Relaxed structures: Fm-3m Cu(111) on Fm-3m Xe(111)

3 cells of Cu(111) on 1 of Xe(111), with [11-2] along [10-1]; the film is strained by −1.0% and −1.0% in the plane and +0.6% along its normal. The learned potential PET-MAD placed the film on the substrate, for up to three pairs of terminations. DFT then relaxed up to 6 Å on each side of the interface, with the rest of the substrate held and the rest of the film rigid, and the same atoms of each slab alone.

The interface (Cu18Xe6), relaxed in r2SCAN+rVV10:
24
Lattice="4.3282 0 0 -2.1641 3.7483 0 0 0 44.8" pbc="T T F"
Xe 2.156 1.24 6.608
Xe -0.012 2.498 10.221
Xe 0 0 13.831
Xe 2.164 1.249 17.365
Xe 0.006 2.502 20.938
Xe 0.013 0.013 24.486
Cu 2.161 1.229 27.971
Cu -0.003 2.479 27.971
Cu 2.161 3.728 27.958
Cu -0.713 1.246 30.01
Cu 1.451 2.498 30.009
Cu -0.715 3.746 30.009
Cu 0.73 1.248 32.064
Cu -1.434 2.497 32.065
Cu 0.73 3.747 32.065
Cu 0.018 0.014 34.125
Cu 2.182 1.264 34.125
Cu 0.018 2.513 34.125
Cu 1.458 0.008 36.17
Cu -0.706 1.257 36.17
Cu 1.458 2.507 36.17
Cu 2.901 0.008 38.213
Cu 0.737 1.257 38.213
Cu -1.427 2.507 38.213

The slab of Fm-3m Xe(111) alone (Xe6), relaxed in r2SCAN+rVV10:
6
Lattice="4.3282 0 0 -2.1641 3.7483 0 0 0 32" pbc="T T F"
Xe 2.156 1.24 7.02
Xe -0.012 2.498 10.633
Xe 0 0 14.244
Xe 2.164 1.249 17.778
Xe -0.003 2.459 21.374
Xe 2.149 3.679 24.98

The strained slab of Fm-3m Cu(111) alone (Cu18), relaxed in r2SCAN+rVV10:
18
Lattice="4.3282 0 0 -2.1641 3.7483 0 0 0 24" pbc="T T F"
Cu 2.161 1.228 6.861
Cu -0.003 2.478 6.861
Cu 2.161 3.727 6.861
Cu 3.61 1.239 8.907
Cu 1.446 2.488 8.907
Cu -0.718 3.738 8.907
Cu 0.726 1.241 10.962
Cu -1.438 2.491 10.962
Cu 0.726 3.74 10.962
Cu 0.011 0 13.021
Cu 2.175 1.249 13.021
Cu 0.011 2.499 13.021
Cu -0.714 1.243 15.066
Cu 1.45 2.492 15.066
Cu -0.714 3.741 15.066
Cu 0.73 1.243 17.109
Cu -1.435 2.492 17.109
Cu 0.73 3.742 17.109
